Relaxed point defects in GaAl7O12 (R-3)

Each is one defect in a periodic cell, named by the atoms that it adds and removes. Nearby atoms may have rearranged, and its site needn't be the most stable one. Unless it was free, the lattice is the bulk crystal's, which may come from another functional.

One interstitial Cr atom (Al28CrGa4O48, charge +4, atomic moments summing to 1.8 μB), loosely relaxed in r2SCAN:
81
Lattice="-4.7878 -8.2928 0 -9.5756 0 0 0 -5.5285 -8.7039" pbc="T T T"
Al -11.936 -12.432 -8.47
Al -7.205 -12.415 -8.471
Al -9.58 -8.33 -8.467
O -8.834 -12.324 -7.648
O -13.601 -12.241 -7.636
O -11.042 -11.067 -7.647
O -6.218 -11.038 -7.577
O -8.841 -9.784 -7.642
O -4.051 -9.629 -7.612
O -6.303 -8.277 -7.609
O -11.269 -8.167 -7.579
O -8.58 -6.98 -7.638
O -3.984 -6.964 -7.621
O -6.447 -5.689 -7.578
O -1.739 -5.657 -7.643
Al -11.87 -9.726 -6.802
Al -7.265 -9.741 -6.785
Ga -9.572 -5.528 -6.837
Al -4.79 -5.427 -6.807
Cr -4.786 -8.295 -6.528
Al -4.782 -11.162 -6.25
Al -7.278 -6.864 -6.255
Al -2.307 -6.848 -6.271
Ga -9.575 -11.061 -6.22
O -12.7 -10.9 -5.479
O -7.879 -8.422 -5.478
O -3.354 -5.551 -5.48
O -7.833 -10.933 -5.414
O -10.568 -9.609 -5.419
O -5.588 -9.626 -5.436
O -3.269 -8.313 -5.448
O -5.521 -6.961 -5.445
O -10.307 -6.806 -5.414
O -8.105 -5.522 -5.41
O -5.546 -4.349 -5.42
O -0.738 -4.265 -5.409
Al -9.568 -8.259 -4.59
Al -7.212 -4.157 -4.587
Al -2.368 -4.174 -4.586
Al -4.799 -8.306 -4.166
Al -11.96 -9.695 -4.07
Al -7.196 -9.677 -4.077
Al -9.575 -5.529 -4.089
Al -4.773 -5.514 -4.076
O -8.839 -9.487 -3.323
O -11.074 -8.283 -3.279
O -8.85 -7.02 -3.268
O -11.23 -5.413 -3.265
O -6.438 -5.45 -3.276
O -8.643 -4.156 -3.266
O -3.795 -4.189 -3.317
O -6.511 -2.914 -3.32
O -1.635 -2.858 -3.276
O -13.589 -9.598 -3.212
O -6.306 -8.315 -3.21
O -4.046 -6.978 -3.224
Ga -4.784 -2.764 -2.676
Al -11.943 -6.887 -2.411
Al -7.218 -6.901 -2.41
Al -9.566 -2.804 -2.408
Al -9.582 -8.257 -1.944
Al -7.205 -4.174 -1.942
Al -2.355 -4.16 -1.942
Ga -4.789 -8.297 -1.676
O -7.937 -8.202 -1.077
O -10.504 -6.905 -1.087
O -7.918 -5.648 -1.088
O -3.134 -5.611 -1.077
O -5.526 -4.083 -1.129
O -10.298 -4.041 -1.085
O -8.074 -2.778 -1.074
O -3.266 -2.745 -1.143
O -5.559 -1.463 -1.14
O -12.636 -8.147 -1.033
O -5.777 -6.871 -1.035
O -0.734 -1.574 -1.03
Al -9.572 -5.532 -0.263
Al -4.798 -5.547 -0.277
Al -7.188 -1.366 -0.283
Al -2.376 -1.384 -0.276
Al -4.773 -2.755 -0.187

One interstitial Cr atom (Al28CrGa4O48, charge +2, atomic moments summing to 1.8 μB), loosely relaxed in r2SCAN:
81
Lattice="-4.7878 -8.2928 0 -9.5756 0 0 0 -5.5285 -8.7039" pbc="T T T"
Al -11.939 -12.438 -8.47
Al -7.198 -12.417 -8.47
Al -9.585 -8.322 -8.469
O -8.835 -9.784 -7.65
O -13.601 -12.274 -7.642
O -8.84 -12.334 -7.65
O -11.046 -11.058 -7.65
O -6.238 -11.055 -7.594
O -4.022 -9.767 -7.62
O -11.246 -8.172 -7.593
O -6.444 -8.218 -7.619
O -8.613 -6.963 -7.641
O -3.892 -6.897 -7.619
O -6.451 -5.656 -7.593
O -1.72 -5.645 -7.642
Al -11.905 -9.707 -6.786
Al -7.237 -9.718 -6.786
Ga -9.575 -5.53 -6.829
Al -4.792 -5.46 -6.787
Cr -4.786 -8.296 -6.529
Al -4.779 -11.129 -6.27
Al -7.243 -6.884 -6.27
Al -2.335 -6.872 -6.271
Ga -9.573 -11.059 -6.227
O -12.697 -10.934 -5.463
O -7.903 -8.418 -5.463
O -3.334 -5.534 -5.464
O -7.852 -10.945 -5.415
O -5.679 -9.693 -5.438
O -10.535 -9.626 -5.416
O -3.129 -8.371 -5.437
O -10.312 -6.806 -5.406
O -5.55 -6.825 -5.436
O -8.101 -5.533 -5.407
O -5.546 -4.316 -5.416
O -0.732 -4.255 -5.407
Al -9.563 -8.268 -4.587
Al -7.209 -4.152 -4.587
Al -2.374 -4.172 -4.587
Al -4.786 -8.293 -4.286
Al -11.967 -9.671 -4.106
Al -7.176 -9.679 -4.107
Al -9.574 -5.53 -4.101
Al -4.79 -5.532 -4.106
O -8.82 -9.498 -3.307
O -11.05 -8.293 -3.258
O -8.846 -7.017 -3.265
O -11.226 -5.416 -3.263
O -6.443 -5.426 -3.259
O -8.649 -4.156 -3.264
O -3.812 -4.198 -3.306
O -6.514 -2.892 -3.307
O -1.653 -2.869 -3.26
O -13.611 -9.591 -3.248
O -6.287 -8.296 -3.248
O -4.037 -6.992 -3.249
Ga -4.786 -2.765 -2.617
Al -11.946 -6.897 -2.415
Al -7.206 -6.9 -2.416
Al -9.573 -2.793 -2.416
Al -9.575 -8.268 -1.937
Al -7.203 -4.163 -1.937
Al -2.367 -4.161 -1.937
Ga -4.786 -8.296 -1.737
O -7.919 -8.192 -1.093
O -10.498 -6.905 -1.09
O -7.921 -5.645 -1.09
O -3.129 -5.634 -1.093
O -5.535 -4.068 -1.104
O -10.302 -4.043 -1.088
O -8.098 -2.767 -1.094
O -3.286 -2.765 -1.105
O -5.537 -1.469 -1.105
O -12.634 -8.169 -1.046
O -5.761 -6.863 -1.048
O -0.752 -1.563 -1.046
Al -9.574 -5.531 -0.252
Al -4.782 -5.529 -0.246
Al -7.181 -1.39 -0.246
Al -2.396 -1.381 -0.246
Al -4.786 -2.766 -0.067

One interstitial Cr atom (Al28CrGa4O48), loosely relaxed in r2SCAN:
81
Lattice="-4.7878 -8.2928 0 -9.5756 0 0 0 -5.5285 -8.7039" pbc="T T T"
Al -11.914 -12.429 -8.464
Al -7.216 -12.393 -8.466
Al -9.595 -8.344 -8.464
Al -4.786 -8.291 -8.481
O -13.546 -12.159 -7.654
O -8.542 -7.068 -7.655
O -1.85 -5.643 -7.655
O -8.868 -12.348 -7.647
O -6.255 -11.056 -7.583
O -11.049 -11.022 -7.646
O -8.807 -9.796 -7.648
O -4.058 -9.741 -7.616
O -11.232 -8.18 -7.579
O -6.406 -8.195 -7.615
O -3.894 -6.935 -7.615
O -6.447 -5.636 -7.581
Al -11.981 -9.671 -6.788
Al -7.172 -9.665 -6.789
Al -4.784 -5.539 -6.787
Ga -9.574 -5.534 -6.552
Al -4.783 -11.028 -6.302
Al -7.153 -6.93 -6.302
Al -2.423 -6.923 -6.302
Ga -9.574 -11.056 -6.226
O -12.692 -10.95 -5.463
O -5.718 -9.665 -5.46
O -7.921 -8.412 -5.464
O -3.134 -8.415 -5.459
O -5.508 -6.803 -5.458
O -3.321 -5.52 -5.462
O -7.855 -10.946 -5.414
O -10.532 -9.625 -5.413
O -10.371 -6.814 -5.358
O -8.065 -5.578 -5.36
O -5.548 -4.31 -5.413
O -0.712 -4.201 -5.359
Al -4.787 -8.294 -4.699
Al -9.563 -8.283 -4.578
Al -2.389 -4.162 -4.578
Al -7.195 -4.143 -4.578
Al -11.972 -9.66 -4.132
Al -7.166 -9.68 -4.133
Al -4.797 -5.539 -4.131
Al -9.575 -5.528 -4.011
O -13.65 -9.625 -3.351
O -6.296 -8.247 -3.352
O -3.992 -7.01 -3.35
O -8.813 -9.512 -3.298
O -8.853 -7.019 -3.252
O -11.228 -5.406 -3.251
O -8.643 -4.158 -3.251
O -3.83 -4.195 -3.296
O -6.506 -2.876 -3.297
O -11.041 -8.302 -3.246
O -6.44 -5.409 -3.247
O -1.668 -2.872 -3.247
Ga -4.787 -2.763 -2.483
Al -11.941 -6.897 -2.407
Al -7.205 -6.892 -2.41
Al -9.579 -2.798 -2.408
Ga -4.787 -8.299 -2.157
Al -9.578 -8.28 -1.923
Al -7.189 -4.155 -1.922
Al -2.382 -4.149 -1.922
O -12.518 -8.169 -1.054
O -7.913 -8.183 -1.13
O -10.467 -6.885 -1.095
O -5.811 -6.753 -1.061
O -7.953 -5.625 -1.095
O -3.129 -5.638 -1.128
O -10.303 -4.08 -1.095
O -5.555 -4.022 -1.063
O -8.106 -2.763 -1.13
O -3.312 -2.797 -1.063
O -0.82 -1.664 -1.054
O -5.495 -1.47 -1.063
Al -9.575 -5.529 -0.23
Al -4.768 -5.473 -0.246
Al -7.146 -1.425 -0.246
Al -2.448 -1.388 -0.246
Cr -4.788 -8.287 -0.001

One interstitial Cr atom (Al28CrGa4O48, charge -2), loosely relaxed in r2SCAN:
81
Lattice="-4.7878 -8.2928 0 -9.5756 0 0 0 -5.5285 -8.7039" pbc="T T T"
Al -4.786 -8.294 -8.481
Al -11.892 -12.441 -8.439
Al -7.219 -12.371 -8.443
Al -9.613 -8.357 -8.442
O -13.503 -12.048 -7.743
O -8.468 -7.16 -7.744
O -1.969 -5.669 -7.749
O -8.878 -12.343 -7.646
O -11.039 -11.016 -7.646
O -8.807 -9.807 -7.646
O -4.064 -9.709 -7.617
O -6.375 -8.209 -7.618
O -3.92 -6.96 -7.617
O -6.278 -11.046 -7.527
O -11.231 -8.207 -7.525
O -6.423 -5.622 -7.523
Al -12 -9.681 -6.784
Al -7.17 -9.644 -6.785
Al -4.763 -5.552 -6.785
Ga -9.577 -5.529 -6.527
Al -4.788 -11.059 -6.325
Al -7.181 -6.907 -6.325
Al -2.389 -6.911 -6.326
Ga -9.575 -11.057 -6.229
O -12.678 -10.978 -5.494
O -5.729 -9.664 -5.477
O -7.952 -8.41 -5.494
O -3.129 -8.425 -5.476
O -5.505 -6.794 -5.475
O -3.303 -5.492 -5.496
O -7.865 -10.942 -5.399
O -10.529 -9.635 -5.398
O -5.54 -4.303 -5.397
O -10.426 -6.832 -5.253
O -8.025 -5.611 -5.257
O -0.7 -4.143 -5.255
Al -4.787 -8.294 -4.723
Al -9.572 -8.282 -4.565
Al -2.384 -4.154 -4.565
Al -7.192 -4.149 -4.565
Al -11.977 -9.667 -4.146
Al -7.17 -9.671 -4.145
Al -4.79 -5.539 -4.146
Al -9.574 -5.527 -3.987
O -13.661 -9.678 -3.456
O -6.337 -8.209 -3.454
O -3.935 -6.989 -3.457
O -8.821 -9.518 -3.313
O -3.832 -4.186 -3.312
O -6.496 -2.879 -3.311
O -11.058 -8.329 -3.214
O -8.857 -7.027 -3.235
O -11.233 -5.396 -3.234
O -6.41 -5.411 -3.217
O -8.633 -4.157 -3.234
O -1.683 -2.843 -3.216
Ga -4.787 -2.764 -2.48
Al -11.972 -6.909 -2.384
Al -7.18 -6.914 -2.385
Al -9.573 -2.76 -2.385
Ga -4.783 -8.29 -2.183
Al -9.599 -8.269 -1.926
Al -7.191 -4.177 -1.926
Al -2.362 -4.14 -1.926
O -7.939 -8.199 -1.187
O -3.13 -5.614 -1.185
O -8.083 -2.775 -1.184
O -10.441 -6.861 -1.094
O -7.987 -5.612 -1.093
O -10.297 -4.112 -1.093
O -5.555 -4.014 -1.064
O -3.322 -2.806 -1.064
O -5.484 -1.478 -1.064
O -12.393 -8.153 -0.961
O -5.894 -6.662 -0.967
O -0.859 -1.773 -0.966
Al -4.749 -5.465 -0.268
Al -7.143 -1.45 -0.268
Al -2.469 -1.38 -0.271
Al -9.575 -5.527 -0.229
Cr -4.787 -8.293 -0.002

One interstitial Cr atom (Al28CrGa4O48, charge +6, atomic moments summing to 1.8 μB), relaxed in r2SCAN:
81
Lattice="-4.7878 -8.2928 0 -9.5756 0 0 0 -5.5285 -8.7039" pbc="T T T"
Al -11.962 -12.445 -8.474
Al -7.216 -12.42 -8.467
Al -9.605 -8.342 -8.467
O -8.851 -12.341 -7.662
O -11.061 -11.086 -7.654
O -8.874 -9.801 -7.653
O -13.629 -12.247 -7.65
O -6.225 -11.039 -7.583
O -4.065 -9.603 -7.608
O -6.313 -8.298 -7.615
O -11.307 -8.172 -7.583
O -8.603 -6.995 -7.648
O -4.051 -7.007 -7.613
O -6.468 -5.711 -7.583
O -1.777 -5.675 -7.648
Ga -9.596 -5.544 -6.86
Al -7.301 -9.759 -6.811
Al -11.881 -9.745 -6.808
Al -4.821 -5.422 -6.81
Cr -4.81 -8.308 -6.536
Al -4.8 -11.195 -6.263
Al -7.317 -6.873 -6.266
Al -2.319 -6.858 -6.263
Ga -9.602 -11.072 -6.217
O -12.729 -10.907 -5.491
O -5.57 -9.61 -5.461
O -7.89 -8.445 -5.491
O -3.308 -8.319 -5.458
O -5.557 -7.014 -5.466
O -3.396 -5.579 -5.491
O -7.845 -10.942 -5.426
O -10.594 -9.622 -5.426
O -10.322 -6.816 -5.421
O -8.136 -5.531 -5.421
O -5.567 -4.37 -5.424
O -0.77 -4.277 -5.412
Al -9.591 -8.276 -4.607
Al -7.234 -4.173 -4.6
Al -2.405 -4.198 -4.607
Al -4.804 -8.315 -4.162
Al -11.98 -9.719 -4.072
Al -7.23 -9.684 -4.082
Al -9.595 -5.54 -4.099
Al -4.793 -5.518 -4.066
O -8.864 -9.493 -3.333
O -11.101 -8.291 -3.291
O -8.871 -7.034 -3.27
O -6.46 -5.471 -3.288
O -11.252 -5.42 -3.28
O -8.661 -4.171 -3.274
O -3.809 -4.193 -3.326
O -6.534 -2.935 -3.33
O -1.649 -2.86 -3.28
O -13.606 -9.615 -3.215
O -6.324 -8.336 -3.221
O -4.07 -6.984 -3.225
Ga -4.81 -2.774 -2.693
Al -11.971 -6.898 -2.415
Al -7.235 -6.918 -2.423
Al -9.578 -2.824 -2.415
Al -9.618 -8.266 -1.954
Al -7.225 -4.192 -1.955
Al -2.386 -4.172 -1.947
Ga -4.81 -8.315 -1.679
O -5.591 -1.476 -1.155
O -7.972 -8.229 -1.09
O -10.535 -6.919 -1.095
O -7.944 -5.669 -1.09
O -3.16 -5.619 -1.082
O -10.325 -4.055 -1.1
O -5.551 -4.106 -1.145
O -8.095 -2.799 -1.078
O -3.296 -2.754 -1.149
O -12.663 -8.155 -1.04
O -5.811 -6.897 -1.044
O -0.756 -1.596 -1.037
Al -4.827 -5.572 -0.304
Al -9.602 -5.549 -0.271
Al -7.216 -1.371 -0.298
Al -2.39 -1.405 -0.289
Al -4.817 -2.776 -0.208

One interstitial Cr atom (Al28CrGa4O48, charge -1, atomic moments summing to 2.5 μB), loosely relaxed in r2SCAN:
81
Lattice="-4.7878 -8.2928 0 -9.5756 0 0 0 -5.5285 -8.7039" pbc="T T T"
Al -7.238 -12.356 -8.459
Al -9.602 -8.363 -8.468
Al -4.781 -8.251 -8.483
Al -11.845 -12.414 -8.447
O -13.464 -12.004 -7.681
O -8.801 -9.813 -7.65
O -8.488 -7.198 -7.651
O -1.915 -5.649 -7.72
O -8.877 -12.346 -7.645
O -11.029 -11.002 -7.639
O -4.062 -9.676 -7.62
O -11.233 -8.188 -7.556
O -6.368 -8.202 -7.606
O -3.904 -6.93 -7.613
O -6.258 -11.042 -7.541
O -6.434 -5.63 -7.532
Al -11.995 -9.67 -6.784
Al -7.167 -9.652 -6.785
Al -4.774 -5.538 -6.773
Ga -9.543 -5.66 -6.589
Al -4.788 -11.074 -6.291
Al -7.151 -6.941 -6.298
Al -2.422 -6.916 -6.324
Ga -9.573 -11.054 -6.226
O -12.684 -10.958 -5.467
O -5.714 -9.677 -5.459
O -7.927 -8.433 -5.461
O -3.127 -8.42 -5.464
O -5.505 -6.803 -5.46
O -3.317 -5.515 -5.476
O -7.86 -10.959 -5.41
O -10.53 -9.63 -5.403
O -5.542 -4.309 -5.405
O -10.39 -6.839 -5.334
O -8.046 -5.618 -5.308
O -0.704 -4.217 -5.321
Al -4.781 -8.291 -4.707
Al -9.567 -8.294 -4.564
Al -7.193 -4.157 -4.579
Al -2.382 -4.176 -4.579
Al -11.976 -9.671 -4.136
Al -7.176 -9.694 -4.149
Al -4.79 -5.555 -4.125
Al -9.584 -5.532 -4.019
O -13.666 -9.68 -3.4
O -6.33 -8.243 -3.411
O -3.986 -7.032 -3.401
O -8.819 -9.519 -3.299
O -11.242 -5.428 -3.253
O -8.639 -4.17 -3.254
O -3.838 -4.198 -3.302
O -6.506 -2.879 -3.302
O -1.679 -2.885 -3.253
O -11.056 -8.317 -3.229
O -8.857 -7.026 -3.249
O -6.433 -5.404 -3.244
Ga -4.791 -2.761 -2.482
Al -11.997 -6.923 -2.394
Al -7.187 -6.89 -2.4
Al -9.588 -2.838 -2.401
Ga -4.872 -8.448 -2.164
Al -9.589 -8.266 -1.921
Al -7.191 -4.162 -1.928
Al -2.377 -4.148 -1.935
O -7.914 -8.177 -1.165
O -3.132 -5.617 -1.16
O -8.101 -2.77 -1.155
O -10.449 -6.868 -1.085
O -7.991 -5.606 -1.101
O -10.302 -4.131 -1.107
O -5.566 -3.974 -1.065
O -3.326 -2.796 -1.071
O -5.491 -1.455 -1.053
O -12.428 -8.158 -0.963
O -5.88 -6.586 -1.01
O -0.877 -1.802 -1.05
Al -2.451 -1.386 -0.262
Al -9.57 -5.525 -0.228
Al -4.746 -5.363 -0.241
Al -7.145 -1.445 -0.227
Cr -4.722 -7.93 -0.038

One interstitial Cr atom (Al28CrGa4O48, charge +1, atomic moments summing to 0.9 μB), loosely relaxed in r2SCAN:
81
Lattice="-4.7878 -8.2928 0 -9.5756 0 0 0 -5.5285 -8.7039" pbc="T T T"
Al -11.894 -12.419 -8.472
Al -7.226 -12.385 -8.462
Al -9.597 -8.361 -8.466
Al -4.79 -8.294 -8.478
O -13.56 -12.23 -7.663
O -11.049 -11.019 -7.651
O -8.589 -7.015 -7.658
O -1.786 -5.635 -7.654
O -8.866 -12.349 -7.648
O -6.248 -11.064 -7.587
O -8.804 -9.794 -7.65
O -4.06 -9.765 -7.618
O -11.231 -8.174 -7.587
O -6.425 -8.186 -7.618
O -3.88 -6.93 -7.617
O -6.454 -5.637 -7.591
Al -11.977 -9.673 -6.786
Al -7.173 -9.667 -6.785
Al -4.787 -5.536 -6.787
Ga -9.594 -5.53 -6.508
Al -4.788 -11.022 -6.29
Al -7.151 -6.923 -6.292
Al -2.427 -6.933 -6.289
Ga -9.574 -11.057 -6.222
O -12.695 -10.959 -5.472
O -5.724 -9.66 -5.465
O -7.927 -8.404 -5.47
O -3.136 -8.424 -5.465
O -5.505 -6.798 -5.464
O -3.314 -5.518 -5.471
O -7.855 -10.942 -5.415
O -10.534 -9.626 -5.415
O -10.378 -6.816 -5.353
O -8.071 -5.577 -5.359
O -5.549 -4.312 -5.416
O -0.713 -4.194 -5.355
Al -4.79 -8.293 -4.724
Al -9.564 -8.287 -4.577
Al -2.394 -4.158 -4.577
Al -7.193 -4.142 -4.58
Al -11.968 -9.663 -4.133
Al -7.169 -9.679 -4.131
Al -4.797 -5.534 -4.133
Al -9.572 -5.528 -3.986
O -13.648 -9.627 -3.355
O -6.291 -8.244 -3.352
O -3.984 -7.005 -3.357
O -8.813 -9.509 -3.295
O -3.828 -4.195 -3.295
O -6.507 -2.879 -3.296
O -11.047 -8.303 -3.239
O -8.857 -7.023 -3.246
O -11.225 -5.397 -3.245
O -6.435 -5.417 -3.24
O -8.637 -4.16 -3.245
O -1.666 -2.862 -3.238
Ga -4.788 -2.764 -2.487
Al -11.935 -6.888 -2.421
Al -7.21 -6.898 -2.418
Al -9.573 -2.799 -2.42
Ga -4.767 -8.291 -2.202
Al -9.575 -8.285 -1.923
Al -7.188 -4.153 -1.925
Al -2.384 -4.148 -1.924
O -12.576 -8.186 -1.056
O -7.907 -8.184 -1.119
O -10.482 -6.891 -1.094
O -5.773 -6.806 -1.052
O -7.937 -5.635 -1.092
O -3.13 -5.647 -1.123
O -10.302 -4.056 -1.092
O -5.558 -4.027 -1.06
O -8.114 -2.757 -1.123
O -3.312 -2.801 -1.059
O -5.495 -1.471 -1.061
O -0.801 -1.59 -1.047
Al -9.571 -5.527 -0.233
Al -4.764 -5.459 -0.245
Al -7.136 -1.435 -0.248
Al -2.467 -1.401 -0.239
Cr -4.787 -8.292 -0.003

One interstitial Cr atom (Al28CrGa4O48, charge +3, atomic moments summing to 2.7 μB), relaxed in r2SCAN:
81
Lattice="-4.7878 -8.2928 0 -9.5756 0 0 0 -5.5285 -8.7039" pbc="T T T"
Al -11.936 -12.435 -8.466
Al -7.201 -12.416 -8.466
Al -9.584 -8.325 -8.466
O -13.603 -12.253 -7.637
O -8.837 -12.33 -7.648
O -11.045 -11.061 -7.648
O -6.227 -11.043 -7.58
O -8.84 -9.783 -7.648
O -4.038 -9.682 -7.635
O -11.261 -8.168 -7.581
O -6.363 -8.247 -7.635
O -8.595 -6.972 -7.636
O -3.958 -6.952 -7.634
O -6.446 -5.671 -7.581
O -1.737 -5.656 -7.637
Al -11.894 -9.717 -6.797
Al -7.252 -9.721 -6.797
Ga -9.574 -5.53 -6.833
Al -4.789 -5.445 -6.798
Cr -4.786 -8.295 -6.528
Al -4.783 -11.145 -6.259
Al -7.254 -6.873 -6.26
Al -2.32 -6.868 -6.26
Ga -9.574 -11.059 -6.224
O -12.702 -10.919 -5.476
O -7.887 -8.422 -5.476
O -3.345 -5.546 -5.477
O -7.835 -10.934 -5.42
O -10.553 -9.617 -5.421
O -5.614 -9.637 -5.423
O -3.209 -8.343 -5.422
O -5.534 -6.908 -5.422
O -10.308 -6.806 -5.409
O -8.103 -5.529 -5.409
O -5.545 -4.337 -5.42
O -0.735 -4.259 -5.409
Al -9.564 -8.265 -4.591
Al -7.212 -4.155 -4.591
Al -2.371 -4.173 -4.591
Al -4.787 -8.293 -4.191
Al -11.968 -9.678 -4.094
Al -7.181 -9.675 -4.094
Al -9.573 -5.53 -4.094
Al -4.784 -5.529 -4.094
O -8.827 -9.492 -3.322
O -11.061 -8.285 -3.271
O -8.846 -7.019 -3.267
O -11.228 -5.414 -3.266
O -6.444 -5.44 -3.271
O -8.647 -4.155 -3.265
O -3.803 -4.196 -3.321
O -6.517 -2.902 -3.322
O -1.641 -2.863 -3.271
O -13.595 -9.594 -3.215
O -6.297 -8.308 -3.215
O -4.042 -6.978 -3.216
Ga -4.786 -2.766 -2.668
Al -11.942 -6.891 -2.408
Al -7.212 -6.9 -2.409
Al -9.569 -2.799 -2.409
Al -9.579 -8.262 -1.944
Al -7.206 -4.17 -1.944
Al -2.36 -4.161 -1.944
Ga -4.786 -8.295 -1.685
O -7.931 -8.198 -1.081
O -10.5 -6.906 -1.087
O -7.92 -5.647 -1.087
O -3.129 -5.621 -1.082
O -5.53 -4.083 -1.137
O -10.302 -4.041 -1.086
O -8.086 -2.776 -1.082
O -3.275 -2.752 -1.138
O -5.552 -1.467 -1.137
O -12.631 -8.159 -1.031
O -5.77 -6.865 -1.032
O -0.745 -1.57 -1.031
Al -9.574 -5.531 -0.258
Al -4.788 -5.531 -0.259
Al -7.179 -1.383 -0.259
Al -2.391 -1.386 -0.259
Al -4.785 -2.767 -0.162

One interstitial Cr atom (Al28CrGa4O48, charge +5, atomic moments summing to 0.9 μB), relaxed in r2SCAN:
81
Lattice="-4.7878 -8.2928 0 -9.5756 0 0 0 -5.5285 -8.7039" pbc="T T T"
Al -11.935 -12.427 -8.474
Al -7.208 -12.418 -8.475
Al -9.581 -8.332 -8.47
O -8.831 -12.322 -7.646
O -13.603 -12.235 -7.642
O -11.041 -11.07 -7.643
O -6.205 -11.029 -7.575
O -8.85 -9.784 -7.643
O -4.041 -9.592 -7.599
O -6.291 -8.285 -7.608
O -11.283 -8.157 -7.574
O -8.581 -6.981 -7.641
O -4.028 -6.993 -7.603
O -6.445 -5.696 -7.573
O -1.751 -5.663 -7.64
Al -11.855 -9.727 -6.796
Al -7.278 -9.746 -6.798
Ga -9.575 -5.531 -6.842
Al -4.796 -5.407 -6.801
Cr -4.786 -8.295 -6.529
Al -4.776 -11.182 -6.255
Al -7.293 -6.863 -6.261
Al -2.294 -6.843 -6.259
Ga -9.573 -11.059 -6.215
O -12.703 -10.894 -5.484
O -5.544 -9.597 -5.454
O -7.865 -8.433 -5.482
O -5.531 -6.998 -5.458
O -3.367 -5.56 -5.482
O -7.821 -10.927 -5.416
O -10.567 -9.608 -5.416
O -3.281 -8.304 -5.449
O -10.298 -6.805 -5.414
O -8.107 -5.52 -5.414
O -5.544 -4.355 -5.415
O -0.741 -4.267 -5.411
Al -9.567 -8.258 -4.586
Al -7.213 -4.163 -4.583
Al -2.365 -4.172 -4.582
Al -4.781 -8.301 -4.154
Al -11.952 -9.703 -4.059
Al -7.21 -9.677 -4.058
Al -9.574 -5.53 -4.085
Al -4.768 -5.503 -4.056
O -8.846 -9.485 -3.32
O -11.076 -8.281 -3.279
O -8.848 -7.023 -3.269
O -6.437 -5.456 -3.28
O -11.231 -5.41 -3.267
O -8.642 -4.157 -3.268
O -3.789 -4.181 -3.317
O -6.512 -2.922 -3.321
O -1.632 -2.851 -3.278
O -13.582 -9.6 -3.212
O -6.302 -8.317 -3.218
O -4.046 -6.971 -3.217
Ga -4.787 -2.764 -2.683
Al -11.939 -6.883 -2.411
Al -7.219 -6.902 -2.412
Al -9.564 -2.807 -2.411
Al -9.584 -8.254 -1.942
Al -7.209 -4.178 -1.942
Al -2.353 -4.159 -1.94
Ga -4.785 -8.297 -1.67
O -7.941 -8.21 -1.074
O -10.506 -6.904 -1.085
O -7.917 -5.651 -1.086
O -3.136 -5.605 -1.073
O -5.527 -4.09 -1.136
O -10.3 -4.038 -1.084
O -8.071 -2.78 -1.074
O -3.27 -2.744 -1.135
O -5.566 -1.461 -1.141
O -12.636 -8.139 -1.032
O -5.783 -6.88 -1.036
O -0.726 -1.576 -1.033
Al -4.804 -5.558 -0.297
Al -9.574 -5.531 -0.268
Al -7.196 -1.358 -0.294
Al -2.362 -1.383 -0.294
Al -4.79 -2.76 -0.199
